Relaxed structures from a DFT study of interstitial H near the interface of amorphous Al2O3 on amorphous InGaZn4O7

They can include metastable forms and reference structures, such as a clean host or a free molecule. Learned potentials proposed many of the starting structures, and made any amorphous part.

A periodic cell (Al52Ga11HIn11O155Zn44, charge -1), relaxed in HSE06:
274
Lattice="11 0 0 0 11 0 0 0 25.5228" pbc="T T T"
O 2.203 0.324 0.015
Al 3.643 1.353 0.049
Zn 3.604 4.379 0.043
Zn 0.581 1.352 0.172
O 5.539 3.871 0.163
Zn 2.35 6.925 0.245
O 8.593 7.787 0.184
Al 10.729 4.608 0.322
Zn 5.109 8.666 0.34
Zn 10.563 7.928 0.429
Ga 6.67 0.52 0.482
O 7.016 9.748 0.566
In 7.594 5.851 0.659
O 3.218 8.832 0.75
Zn 8.644 2.313 1.427
O 3.025 5.625 1.421
O 6.021 7.227 1.408
O 3.976 1.872 1.706
O 10.461 1.569 1.826
O 6.886 1.365 2.103
O 7.786 3.988 2.068
O 10.902 4.499 2.103
O 0.849 7.629 2.11
In 7.755 8.47 2.103
In 5.741 3.203 2.265
Zn 4.485 6.541 2.377
Zn 1.378 5.749 2.543
O 8.641 6.596 2.56
Zn 2.369 8.896 2.572
Zn 10.723 10.911 2.795
Ga 3.063 0.965 3.049
O 9.537 9.377 2.954
Zn 0.35 2.823 3.144
O 1.689 10.682 3.051
O 4.886 4.886 3.307
In 8.935 4.838 3.645
Zn 10.488 7.708 3.551
O 3.795 7.924 3.616
O 6.957 9.585 3.637
O 2.187 2.453 3.795
O 4.407 0.024 3.851
Zn 6.314 0.647 3.852
O 5.568 2.547 4.36
O 1.962 5.476 4.432
Zn 5.29 8.94 4.446
In 3.439 3.875 4.621
Ga 8.64 10.009 4.596
O 10.216 3.417 4.672
O 10.273 0.165 4.788
Zn 5.758 5.718 4.848
O 0.917 8.382 4.885
O 9.955 6.314 5.024
Zn 2.609 7.327 5.075
Zn 1.026 10.328 5.169
O 7.58 5.019 5.295
O 7.668 0.415 5.369
O 6.343 7.37 5.572
Zn 4.252 0.467 5.738
In 0.391 4.844 5.728
O 8.921 8.629 5.781
Ga 8.119 6.864 5.918
Zn 9.41 1.525 5.958
O 4.633 4.635 6.085
O 2.398 0.219 6.21
In 6.442 3.214 6.191
O 5.077 9.737 6.201
In 10.734 7.946 6.61
O 1.788 3.584 6.673
O 3.24 7.726 6.852
Zn 6.622 10.794 6.922
O 5.364 1.45 7.031
Zn 1.505 1.656 7.039
O 8.18 2.455 7.155
Zn 5.329 8.139 7.259
O 0.547 6.161 7.417
O 0.732 9.463 7.518
Zn 2.752 9.58 7.461
O 10.687 1.467 7.609
O 8.722 6.908 7.738
Zn 4.664 5.106 7.978
O 6.237 4.035 8.194
Zn 2.316 6.78 8.237
O 6.746 9.611 8.444
Ga 1.95 3.826 8.531
Zn 4.226 1.181 8.596
Zn 9.689 2.855 8.574
O 5.58 6.742 8.551
Zn 0.026 10.831 8.663
Zn 6.981 2.366 8.819
Zn 7.288 5.625 8.849
O 2.534 2.107 8.885
Zn 10.219 5.718 8.95
O 3.827 10.292 8.93
O 3.092 5.114 9.112
In 8.322 8.509 9.175
O 0.367 4.008 9.412
O 8.761 4.462 9.364
O 9.486 10.136 9.704
O 5.679 1.391 9.943
O 2.333 7.732 9.856
O 8.535 2.036 10.097
Zn 5.678 10.216 10.095
O 10.423 7.122 10.26
O 1.161 10.961 10.267
O 7.521 7.078 10.426
Zn 5.515 7.239 10.426
In 2.832 9.596 10.7
Ga 8.536 0.365 10.849
In 2.136 1.679 10.99
Ga 8.387 3.676 11.136
Ga 1.061 7.255 11.059
O 4.741 8.812 11.248
Zn 3.444 5.077 11.266
Ga 5.383 2.451 11.415
O 3.679 3.156 11.443
O 6.571 3.884 11.395
Zn 0.366 4.391 11.386
Zn 10.764 9.977 11.409
O 7.167 10.33 11.358
O 3.488 0.298 11.804
Zn 8.959 6.925 11.75
O 9.567 4.937 11.861
O 1.671 5.756 12.04
O 4.924 6.108 11.967
O 1.174 8.806 12.033
O 0.705 2.651 12.142
O 9.769 0.425 12.186
O 9.384 8.634 12.628
O 8.449 2.641 12.893
Zn 6.405 5.248 12.885
Zn 4.697 7.813 12.993
Zn 7.704 9.506 13.028
O 5.638 1.596 13.129
Ga 10.177 1.979 13.137
Al 4.123 0.514 13.408
O 7.949 6.204 13.672
Zn 10.994 8.579 13.685
Zn 9.613 5.26 13.827
O 2.964 7.51 13.87
Al 1.953 6.051 14.027
Ga 7.107 2.434 14.135
Zn 1.567 2.691 14.15
O 6.288 8.252 14.138
O 3.178 1.648 14.245
Zn 4.313 3.239 14.18
O 2.725 4.427 14.219
O 0.154 6.674 14.2
O 4.208 9.958 14.318
O 0.203 1.236 14.406
O 10.533 3.726 14.393
O 6.154 4.024 14.436
O 7.193 10.555 14.6
O 1.229 9.619 14.813
Al 2.834 8.899 14.932
Al 7.487 7.24 15.059
Al 5.759 9.712 15.259
Al 0.368 10.987 15.542
O 7.86 1.825 15.722
Al 8.138 0.119 15.933
O 1.731 5.969 15.918
O 8.976 7.793 15.891
O 9.726 10.369 15.913
Al 0.126 6.7 16.029
Al 10.762 3.774 16.113
O 4.305 5.676 16.09
O 4.519 3.184 16.197
Al 2.899 4.471 16.163
O 1.488 3.239 16.25
O 6.775 6.301 16.348
Al 5.814 4.681 16.369
O 5.331 0.108 16.522
O 10.076 5.401 16.591
O 3.153 8.412 16.578
O 6.326 8.844 16.705
O 0.903 0.522 17.043
O 7.484 4.062 16.981
O 0.304 8.174 17.04
Al 9.706 8.947 16.973
Al 4.841 1.715 17.114
O 9.897 2.839 17.248
Al 1.608 1.985 17.524
Al 8.008 2.44 17.5
Al 3.525 6.489 17.493
Al 8.547 5.316 17.582
O 7.786 10.943 17.681
Al 1.889 8.646 17.8
O 3.272 1.492 17.93
O 2.924 4.785 17.935
Al 6.449 7.45 17.857
Al 6.116 10.214 17.947
O 6.242 2.148 18.161
H 5.317 4.375 18.195
O 4.974 6.732 18.548
O 7.786 6.548 18.614
O 2.373 7.215 18.628
O 9.519 9.412 18.68
O 2.159 10.018 18.828
O 1.095 2.916 18.931
O 8.838 1.855 19.069
Al 10.213 3.053 19.107
O 9.202 4.557 19.134
O 6.161 8.85 19.121
Al 8.978 0.112 19.238
Al 3.3 0.295 19.22
O 5.046 0.043 19.258
Al 5.699 3.26 19.469
Al 2.48 4.17 19.489
O 3.902 3.127 20.081
O 1.138 5.298 20.092
Al 5.23 5.93 20.109
Al 10.015 8.49 20.085
O 6.523 4.723 20.218
Al 8.196 5.596 20.199
O 0.735 8.396 20.21
O 10.69 0.242 20.273
Al 2.048 6.957 20.341
Al 1.181 10.129 20.436
O 9.344 6.987 20.49
Al 5.109 8.663 20.549
O 7.776 10.84 20.546
Al 6.109 0.389 20.718
O 3.591 5.606 20.654
O 2.458 0.397 20.772
O 5.927 2.112 20.952
O 10.551 3.02 20.959
O 3.362 8.363 20.968
O 5.876 7.184 21.222
Al 0.56 4.373 21.437
O 9.508 9.199 21.649
O 5.361 10.041 21.62
Al 10.782 1.418 21.673
Al 4.388 2.64 21.755
O 2.163 3.816 22.067
O 8.405 5.568 22.074
O 1.864 6.66 22.145
Al 9.041 7.306 22.207
Al 8.403 10.518 22.218
O 0.957 10.105 22.369
O 9.275 1.136 22.539
Al 3.3 5.339 22.501
Al 2.399 0.345 22.553
O 4.019 1.181 22.712
Al 3.017 8.089 22.726
O 4.74 4.073 22.806
O 1.114 1.625 22.933
O 6.872 0.367 23.024
O 10.798 4.845 22.981
O 7.657 7.924 23.046
Al 5.992 7.229 23.088
O 4.229 6.838 23.183
O 10.456 7.523 23.278
Al 5.115 10.623 23.336
O 7.588 3.39 23.423
Al 8.981 4.598 23.369
Al 10.625 9.337 23.366
O 3.286 9.89 23.467
Al 7.949 1.675 23.564
Al 0.831 6.384 23.635
Al 1.682 3.274 23.76
O 8.975 9.967 23.89
Al 6.06 4.221 23.995
O 2.324 5.12 24.112
O 5.774 8.901 24.065
O 6.538 5.884 24.236
O 1.957 7.911 24.189
Al 7.722 8.908 24.553
O 3.029 2.732 24.77
Al 2.139 9.592 24.982
O 5.071 0.44 25.069
O 0.416 3.179 25.081
O 9.104 4.763 25.145
O 0.317 9.568 25.077
O 8.066 1.486 25.287
O 0.387 6.178 25.413

A periodic cell (Al52Ga11HIn11O155Zn44, net moment 1 μB), relaxed in HSE06:
274
Lattice="11 0 0 0 11 0 0 0 25.5228" pbc="T T T"
Zn 3.534 4.354 0.031
Zn 0.563 1.344 0.186
O 5.487 3.862 0.155
O 8.568 7.742 0.159
Al 10.692 4.561 0.313
Zn 2.21 6.997 0.417
Zn 10.514 7.88 0.439
Zn 5.096 8.619 0.383
Ga 6.642 0.479 0.502
O 7.014 9.712 0.561
In 7.582 5.806 0.686
O 3.206 8.852 0.769
Zn 8.612 2.284 1.413
O 2.995 5.591 1.399
O 6.014 7.188 1.412
O 3.935 1.855 1.653
O 10.431 1.536 1.798
O 7.755 3.965 2.047
O 6.861 1.35 2.096
O 10.88 4.445 2.091
O 0.891 7.578 2.079
In 7.755 8.435 2.114
In 5.707 3.183 2.267
Zn 4.465 6.496 2.371
O 8.653 6.558 2.527
Zn 1.371 5.652 2.576
Zn 2.387 8.894 2.624
Zn 10.709 10.884 2.775
O 9.553 9.328 2.949
Ga 3.067 0.961 3.035
O 1.686 10.68 3.011
Zn 0.332 2.77 3.156
O 4.871 4.86 3.308
Zn 10.523 7.678 3.536
In 8.931 4.801 3.634
O 3.816 7.903 3.608
O 6.981 9.577 3.635
O 4.412 0.002 3.821
O 2.179 2.43 3.792
Zn 6.33 0.633 3.856
O 5.54 2.52 4.366
O 1.961 5.455 4.448
Zn 5.3 8.943 4.434
Ga 8.665 9.996 4.605
O 10.2 3.37 4.685
In 3.439 3.843 4.657
O 10.295 0.15 4.769
Zn 5.771 5.716 4.823
O 0.963 8.397 4.843
O 9.957 6.321 5.003
Zn 2.632 7.291 5.07
Zn 1.074 10.353 5.111
O 7.586 5 5.28
O 7.694 0.421 5.353
O 6.373 7.369 5.546
Zn 4.287 0.495 5.708
In 0.38 4.822 5.741
O 8.94 8.642 5.831
Zn 9.433 1.562 5.908
Ga 8.151 6.854 5.901
O 4.664 4.645 6.083
O 2.43 0.226 6.195
In 6.46 3.224 6.182
O 5.1 9.751 6.196
In 10.793 7.978 6.574
O 1.842 3.575 6.674
O 3.278 7.725 6.836
Zn 6.652 10.807 6.91
O 5.392 1.461 7.032
Zn 1.506 1.664 6.98
O 8.198 2.45 7.155
Zn 5.341 8.117 7.203
O 0.575 6.184 7.409
Zn 2.809 9.596 7.432
O 10.717 1.463 7.606
O 0.797 9.441 7.559
O 8.704 6.858 7.737
Zn 4.697 5.13 7.955
O 6.257 4.041 8.21
Zn 2.334 6.806 8.219
Zn 9.703 2.863 8.534
Ga 1.978 3.831 8.523
O 5.601 6.768 8.544
O 6.796 9.669 8.463
Zn 4.24 1.198 8.571
Zn 0.061 10.828 8.655
Zn 7.002 2.357 8.797
Zn 7.313 5.627 8.822
Zn 10.237 5.728 8.897
O 3.855 10.318 8.934
O 2.593 2.151 8.977
O 3.129 5.122 9.121
In 8.355 8.501 9.102
O 0.403 4.026 9.414
O 8.797 4.47 9.37
O 9.527 10.112 9.723
O 5.686 1.414 9.946
O 2.397 7.748 9.854
O 8.575 2.042 10.1
Zn 5.722 10.249 10.081
O 10.44 7.122 10.242
O 1.176 10.97 10.294
O 7.544 7.114 10.425
Zn 5.549 7.309 10.394
In 2.86 9.634 10.686
Ga 8.57 0.358 10.812
In 2.147 1.702 11.01
Ga 1.079 7.29 10.997
Ga 8.441 3.689 11.108
Zn 3.526 5.122 11.124
O 4.764 8.863 11.249
Ga 5.444 2.456 11.414
O 6.628 3.888 11.39
Zn 0.389 4.401 11.351
Zn 10.796 9.967 11.415
O 7.174 10.403 11.394
O 3.768 3.229 11.665
Zn 8.995 6.955 11.715
O 3.462 0.333 11.865
O 9.608 4.949 11.877
O 1.717 5.79 11.995
O 4.945 6.155 11.952
O 1.193 8.782 12.06
O 9.77 0.398 12.2
O 0.722 2.671 12.175
O 9.413 8.612 12.701
Zn 6.479 5.31 12.772
O 8.48 2.667 12.943
Zn 4.746 7.876 12.964
Zn 7.77 9.595 13.032
O 5.654 1.6 13.147
Ga 10.184 1.947 13.116
Al 4.112 0.58 13.454
O 7.99 6.22 13.655
Zn 0.029 8.557 13.725
Zn 9.633 5.251 13.831
Al 2.017 6.11 13.803
Zn 4.242 3.365 13.878
O 3.035 7.545 13.915
Ga 7.098 2.418 14.126
O 6.322 8.338 14.107
Zn 1.535 2.712 14.178
O 3.206 1.757 14.299
O 6.123 4.057 14.332
O 2.667 4.521 14.267
O 0.353 6.66 14.343
O 0.186 1.266 14.442
O 10.591 3.773 14.435
O 4.208 10.026 14.371
O 7.225 10.623 14.637
O 1.234 9.65 14.852
Al 7.535 7.325 14.981
Al 2.847 8.952 14.952
Al 5.784 9.771 15.255
Al 0.373 0.024 15.583
O 7.789 1.884 15.787
O 8.95 7.879 15.878
Al 8.129 0.176 16.003
Al 5.886 4.768 16.044
O 9.73 10.446 15.995
Al 10.773 3.798 16.148
Al 2.941 4.465 16.124
O 4.327 5.678 16.072
O 4.572 3.288 16.236
O 6.768 6.376 16.228
Al 0.314 6.672 16.155
O 1.507 3.29 16.321
O 1.905 5.989 16.335
O 5.329 0.176 16.568
O 10.12 5.45 16.616
O 3.14 8.437 16.611
O 6.263 8.883 16.708
O 7.411 4.171 16.949
Al 9.718 8.966 16.972
O 0.94 0.576 17.069
Al 4.848 1.785 17.115
O 0.323 8.197 17.089
O 9.858 2.89 17.266
Al 3.464 6.656 17.304
Al 7.97 2.559 17.515
Al 8.548 5.383 17.543
Al 1.639 2.025 17.589
O 7.725 10.961 17.735
Al 6.385 7.44 17.788
Al 1.882 8.672 17.899
O 3.31 1.551 17.983
Al 6.063 10.228 17.984
H 4.034 4.177 18.076
O 3.142 4.528 18.097
O 6.18 2.353 18.209
O 4.974 6.534 18.418
O 7.752 6.595 18.571
O 2.446 7.207 18.647
O 9.498 9.432 18.675
O 2.229 10.067 18.855
O 1.087 2.915 19.009
O 8.771 1.884 19.073
Al 10.176 3.067 19.118
O 9.143 4.572 19.096
O 5.964 8.798 19.081
Al 8.935 0.124 19.233
Al 3.356 0.351 19.284
O 5.115 0.133 19.352
Al 5.817 3.052 19.761
Al 2.482 4.096 19.786
O 6.443 4.68 20.046
O 1.095 5.33 20.048
Al 5.179 5.919 20.066
O 0.745 8.434 20.109
Al 10.014 8.501 20.062
O 4.014 3.037 20.179
Al 8.166 5.635 20.151
O 10.681 0.274 20.264
Al 2.017 6.965 20.334
Al 1.18 10.17 20.438
O 9.351 6.986 20.457
O 3.569 5.526 20.639
Al 5.043 8.611 20.575
O 7.784 10.771 20.561
O 2.468 0.412 20.811
Al 6.143 0.29 20.892
O 10.456 3.06 20.954
O 3.323 8.301 20.978
O 6.017 2.03 21.177
O 5.858 7.124 21.179
Al 0.449 4.441 21.404
O 9.544 9.174 21.641
Al 10.737 1.454 21.659
O 5.315 9.94 21.667
Al 4.405 2.557 21.89
O 2.101 3.808 21.897
O 8.353 5.552 22.008
O 1.832 6.64 22.127
Al 9.038 7.295 22.184
Al 8.436 10.469 22.234
O 0.956 10.069 22.365
O 9.243 1.119 22.527
Al 3.276 5.315 22.494
Al 2.362 0.305 22.597
O 4.007 1.097 22.769
O 4.711 4.047 22.818
Al 2.991 8.039 22.751
O 1.089 1.631 22.877
O 6.854 0.285 22.982
O 10.734 4.847 22.961
O 7.637 7.933 22.991
O 4.223 6.785 23.144
Al 5.988 7.19 23.081
O 10.447 7.486 23.262
O 7.537 3.366 23.394
Al 8.907 4.6 23.352
Al 10.633 9.292 23.381
Al 5.082 10.51 23.394
Al 7.897 1.645 23.542
O 3.269 9.809 23.469
Al 1.637 3.251 23.706
Al 0.826 6.347 23.656
O 8.983 9.927 23.892
Al 6.032 4.205 24.021
O 2.256 5.036 24.02
O 5.756 8.829 24.09
O 6.563 5.855 24.199
O 1.962 7.831 24.222
Al 7.711 8.871 24.551
O 3.02 2.714 24.686
O 0.395 3.152 25.043
Al 2.128 9.55 24.99
O 5.05 0.379 25.071
O 9.069 4.724 25.123
O 0.313 9.499 25.08
O 8.004 1.458 25.26
O 2.169 0.318 25.405
O 0.351 6.13 25.408
Al 3.62 1.335 25.518
